Relaxed structures from a DFT study of perovskite SrTiO3 with 4 Ca for Sr in 8 formula units; one quasi-random cell, (110) film at +2% biaxial strain

They can include metastable forms, forms that only their symmetry keeps from distorting, and reference structures, such as a clean host or a free molecule. Many lattices were held, and may come from another functional. Learned potentials proposed many of the starting structures, and made any amorphous part.

A crystal, started in the perovskite structure (4 Ca, 24 O, 4 Sr and 8 Ti atoms), loosely relaxed in PBEsol while clamped as a (110) film:
40
Lattice="7.7269 -0.118 0.008 -0.1537 7.7626 0.008 0 0 7.8806" pbc="T T T"
Sr 3.727 7.618 0.039
Ca -0.039 3.897 0.102
Ca 3.773 3.749 0.283
O 3.833 1.733 1.658
O -0.105 5.576 1.69
O 5.798 7.646 1.721
O 1.65 7.71 1.703
Ti 5.703 1.884 2.072
Ti 1.927 1.954 2.077
O -0.025 2.09 2.1
Ti 5.683 5.796 2.063
Ti 1.789 5.871 2.056
O 2.109 3.827 2.172
O 5.486 3.768 2.164
O 3.752 5.946 2.231
O 2.12 1.624 3.879
O 5.568 1.56 3.879
O 5.932 5.86 3.889
O 1.566 5.977 3.886
Sr 7.705 0.01 4.017
Sr 7.622 3.864 3.983
Ca 3.777 4.081 3.966
Ca 3.809 -0.026 4.119
O 2.051 3.823 5.553
O 5.525 3.756 5.569
O 3.751 5.906 5.573
O -0.025 2.04 5.676
Ti 5.721 1.947 5.976
Ti 1.911 2.023 5.963
Ti 5.645 5.732 6.019
Ti 1.807 5.799 6.02
O 3.835 1.656 6.063
O 5.792 7.61 6.076
O 1.657 7.672 6.08
O -0.109 5.536 6.157
O 5.955 2.116 7.812
O 1.723 2.214 7.806
O 2.113 5.494 7.831
O 5.376 5.472 7.835
Sr 7.723 0.019 7.879

A crystal, started in the perovskite structure (4 Ca, 24 O, 4 Sr and 8 Ti atoms), loosely relaxed in PBEsol while clamped as a (110) film:
40
Lattice="7.744 -0.1452 0.0056 -0.1366 7.7354 0.0056 0 0 7.8806" pbc="T T T"
Sr 3.846 0.042 0.036
Ca 7.583 3.705 0.142
Ca 3.776 3.932 0.22
O 3.777 5.838 1.614
O -0.012 2.146 1.706
O 5.858 7.601 1.735
O 1.642 7.667 1.715
Ti 5.725 1.829 2.092
Ti 1.893 1.924 2.076
Ti 5.631 5.733 2.058
Ti 1.827 5.808 2.06
O 3.856 1.552 2.19
O 5.497 3.737 2.16
O 2.166 3.798 2.172
O -0.09 5.587 2.181
O 6.019 1.604 3.894
O 1.684 1.691 3.887
O 5.379 5.921 3.886
O 2.129 5.983 3.88
Sr -0.059 3.783 3.98
Sr 7.582 7.495 3.994
Ca 3.856 0.013 4.09
Ca 3.788 3.932 4.063
O 3.848 1.795 5.582
O 1.958 3.823 5.566
O 5.68 3.759 5.575
O -0.095 5.75 5.644
Ti 5.724 1.903 5.987
Ti 1.919 1.981 5.996
Ti 5.665 5.68 6.024
Ti 1.791 5.751 6.018
O -0.021 2.043 6.145
O 5.694 7.615 6.073
O 1.8 7.678 6.075
O 3.773 5.673 6.173
O 2.205 2.126 7.822
O 5.511 2.093 7.825
O 5.949 5.402 7.836
O 1.583 5.459 7.833
Sr 7.737 -0.13 7.866

A crystal, started in the perovskite structure (4 Ca, 24 O, 4 Sr and 8 Ti atoms), relaxed in PBEsol while clamped as a (110) film:
40
Lattice="7.8459 -0.2045 -0.01 -0.0347 7.6762 -0.01 0 0 7.8806" pbc="T T T"
Sr 0.083 0.02 0.016
Ca 7.413 3.637 0.011
Sr 3.993 -0.099 0.053
Ca 3.855 3.731 0.054
O 0.106 2.179 1.736
O 0.073 5.44 1.7
O 6.172 7.491 1.748
O 2.433 3.757 1.935
Ti 1.918 1.939 1.997
Ti 1.875 5.67 1.982
O 1.777 7.59 2.007
Ti 5.797 1.738 2.071
O 5.679 3.66 2.088
Ti 5.789 5.637 2.062
O 4.002 1.477 2.168
O 3.991 5.911 2.232
O 6.17 1.608 3.905
O 1.882 1.928 3.913
O 1.826 5.579 3.903
O 6.183 5.662 3.895
Ca 3.553 -0.075 3.951
Sr 0.019 0.019 3.991
Sr 7.728 3.636 3.973
Ca 3.772 3.877 3.961
O 3.986 5.908 5.581
O 3.994 1.472 5.673
O 5.679 3.658 5.66
O 1.778 7.586 5.826
Ti 5.768 1.755 5.904
O 2.437 3.756 5.917
Ti 5.76 5.629 5.91
Ti 1.941 1.933 5.997
Ti 1.902 5.668 6.002
O 6.192 7.486 6.041
O 0.116 2.179 6.117
O 0.084 5.426 6.144
O 5.7 1.945 7.822
O 5.641 5.38 7.814
O 2.276 1.794 7.863
O 2.284 5.697 7.857

A crystal, started in the perovskite structure (4 Ca, 24 O, 4 Sr and 8 Ti atoms), relaxed in r2SCAN+rVV10 while clamped as a (110) film:
40
Lattice="7.8445 -0.1941 -0.0087 -0.0453 7.6957 -0.0087 0 0 7.8898" pbc="T T T"
Sr 3.981 -0.096 0.043
Sr 0.075 0.016 0.014
Ca 7.44 3.657 0.01
Ca 3.861 3.745 0.055
O 0.098 2.182 1.748
O 0.063 5.457 1.719
O 6.153 7.519 1.769
Ti 1.918 1.944 1.996
O 2.41 3.769 1.953
Ti 1.872 5.69 1.984
O 1.769 7.612 1.993
Ti 5.794 1.753 2.068
O 5.66 3.677 2.093
Ti 5.78 5.659 2.059
O 3.996 1.495 2.169
O 3.979 5.927 2.222
O 6.149 1.626 3.913
O 1.879 1.919 3.919
O 1.821 5.622 3.911
O 6.153 5.681 3.905
Ca 3.582 -0.074 3.956
Sr 0.023 0.014 3.99
Sr 7.738 3.654 3.973
Ca 3.794 3.87 3.962
O 3.975 5.923 5.609
O 3.99 1.495 5.685
O 5.668 3.675 5.685
Ti 5.769 1.771 5.911
O 2.413 3.768 5.91
Ti 5.755 5.652 5.917
O 1.774 7.609 5.857
Ti 1.939 1.941 5.998
Ti 1.896 5.686 6.003
O 6.166 7.515 6.046
O 0.108 2.179 6.119
O 0.073 5.449 6.141
O 5.704 1.951 7.838
O 5.647 5.412 7.832
O 2.265 1.824 7.873
O 2.261 5.695 7.868

A crystal, started in the perovskite structure (4 Ca, 24 O, 4 Sr and 8 Ti atoms), relaxed in LDA while clamped as a (110) film:
40
Lattice="7.7317 -0.1821 -0.0035 -0.0663 7.616 -0.0035 0 0 7.7981" pbc="T T T"
Sr 3.954 -0.092 0.028
Sr 0.11 0.013 0.011
O 2.219 1.769 -0.002
Ca 7.312 3.627 0.012
Ca 3.797 3.7 0.036
O 0.079 2.174 1.737
O 0.033 5.387 1.702
O 6.058 7.449 1.737
O 2.393 3.736 1.913
Ti 1.843 5.631 1.946
Ti 5.711 1.743 2.028
Ti 1.902 1.925 1.956
Ti 5.689 5.603 2.023
O 1.699 7.536 2.026
O 3.921 1.459 2.138
O 5.551 3.646 2.118
O 3.894 5.891 2.223
Ca 3.518 -0.057 3.908
Sr 0.019 0.02 3.928
O 6.055 1.596 3.884
O 1.859 1.935 3.893
Sr 7.595 3.626 3.919
Ca 3.711 3.88 3.914
O 1.78 5.52 3.888
O 6.059 5.641 3.879
O 3.894 5.889 5.546
O 3.919 1.454 5.646
O 5.554 3.645 5.613
Ti 5.697 1.754 5.834
Ti 5.674 5.595 5.844
O 1.703 7.533 5.764
Ti 1.913 1.923 5.904
O 2.4 3.735 5.884
Ti 1.857 5.63 5.912
O 6.071 7.446 6.019
O 0.085 2.175 6.052
O 0.039 5.378 6.082
O 5.609 1.967 7.772
O 5.538 5.336 7.767
O 2.21 5.674 7.793
